Relaxed crystal structures

Ba2ThZrO6 (C2/m), relaxed in r2SCAN:
{"group": "C2/m", "cell": {"a": 10.625, "b": 6.152, "c": 6.201, "beta": 125.3}, "sites": [["Ba", "4i", 0.2486, 0, 0.7415], ["Th", "2a", 0, 0, 0], ["Zr", "2d", 0, 0.5, 0.5], ["O", "4i", 0.2616, 0, 0.1884], ["O", "8j", 0.0402, 0.2592, 0.3028]]}

Ba4CaZr5O15 (P4/mmm), relaxed in r2SCAN:
{"group": "P4/mmm", "cell": {"a": 4.187, "c": 20.93}, "sites": [["Ba", "2g", 0, 0, 0.1975], ["Ba", "2g", 0, 0, 0.3993], ["Ca", "1a", 0, 0, 0], ["Zr", "1d", 0.5, 0.5, 0.5], ["Zr", "2h", 0.5, 0.5, 0.0968], ["Zr", "2h", 0.5, 0.5, 0.2986], ["O", "1c", 0.5, 0.5, 0], ["O", "2e", 0, 0.5, 0.5], ["O", "2h", 0.5, 0.5, 0.1981], ["O", "2h", 0.5, 0.5, 0.3993], ["O", "4i", 0, 0.5, 0.0946], ["O", "4i", 0, 0.5, 0.2984]]}

Ba4ZrTi3O12 (I4mm), relaxed in r2SCAN:
{"group": "I4mm", "cell": {"a": 8.073, "c": 8.209}, "sites": [["Ba", "8c", 0.2493, 0.2493, 0], ["Zr", "2a", 0, 0, 0.2525], ["Ti", "2a", 0, 0, 0.7505], ["Ti", "4b", 0, 0.5, 0.2376], ["O", "2a", 0, 0, -0.0004], ["O", "2a", 0, 0, 0.5147], ["O", "4b", 0, 0.5, 0.0163], ["O", "8d", 0.2496, 0, 0.7561], ["O", "8d", 0.2585, 0, 0.2594]]}
